Relaxed point defects in Nb5BGe3 (Pnma)

Each is one defect in a periodic cell, named by the atoms that it adds and removes. Nearby atoms may have rearranged, and its site needn't be the most stable one. Unless it was free, the lattice is the bulk crystal's, which may come from another functional.

One interstitial O atom (B8Ge24Nb40O), relaxed in r2SCAN with the lattice free:
73
Lattice="6.5188 -0.0419 6.6446 6.584 -0.0033 -6.7092 -6.5957 13.0287 -0.0058" pbc="T T T"
Ge 2.15 9.746 -5.801
Nb 0.228 11.582 -5.675
Nb 4.145 4.816 -5.423
Nb 7.43 1.699 -4.625
Nb 3.431 7.689 -4.448
B 2.774 3.25 -4.156
Ge 5.297 0.439 -3.515
Ge 5.3 6 -3.465
Nb 5.209 3.24 -3.417
Nb 1.362 9.804 -3.276
Ge 1.23 6.98 -3.178
Ge 1.202 12.634 -3.139
O 3.405 10.809 -2.938
Ge 1.185 3.248 -2.467
Ge 7.737 3.28 -2.504
B 3.759 9.498 -2.437
Nb 3.067 1.372 -2.32
Nb 9.599 1.445 -2.312
Nb 3.061 5.108 -2.287
Nb -0.88 8.218 -2.064
Nb 5.678 8.183 -2.13
Nb -0.869 11.313 -2.093
Nb 2.354 8.162 -1.207
Nb -4.159 11.336 -1.238
Nb 6.331 1.441 -1.088
Nb 2.338 11.289 -1.143
Nb -0.214 5.109 -1.046
Nb 6.325 5.084 -1.029
Ge 4.436 3.25 -0.884
B 7.02 9.76 -0.851
B 0.478 9.755 -0.814
Ge -2.038 6.934 -0.181
Ge 4.539 6.924 -0.171
Ge 4.528 12.517 -0.167
Ge -2.015 12.63 -0.248
Nb -1.975 9.773 -0.096
Nb 8.468 3.233 0.046
Nb 4.598 9.71 -0.034
Ge 8.516 0.443 0.121
Ge 1.965 0.49 0.105
Nb 1.912 3.261 0.066
Ge 8.535 6.038 0.128
Ge 1.998 6.015 0.159
B -0.529 3.247 0.818
B 6.036 3.24 0.79
Ge 2.018 9.719 0.892
Nb 0.174 7.8 1.038
Nb 6.746 7.904 0.992
Nb 0.117 11.651 1.059
Nb 4.096 1.702 1.236
Nb 10.658 1.662 1.212
Nb 4.117 4.782 1.253
Nb -3.297 11.989 1.963
Nb 7.371 1.667 2.062
Nb 0.829 4.791 2.077
Nb 7.401 4.78 2.067
Nb 3.447 7.848 2.261
Nb 3.428 11.582 2.25
Ge -1.187 9.646 2.367
B 2.74 3.257 2.53
Ge 5.349 9.722 2.462
Ge 5.228 0.457 3.196
Ge 5.261 6.028 3.167
Nb 5.175 3.234 3.268
Nb 1.288 9.733 3.403
Ge 1.239 6.938 3.47
Ge 1.188 12.518 3.457
B 3.726 9.734 4.126
Nb 3.051 5.135 4.395
Nb -1.003 11.253 4.529
Nb 2.354 8.182 5.406
Nb 6.28 1.355 5.616
Ge 4.416 3.236 5.815
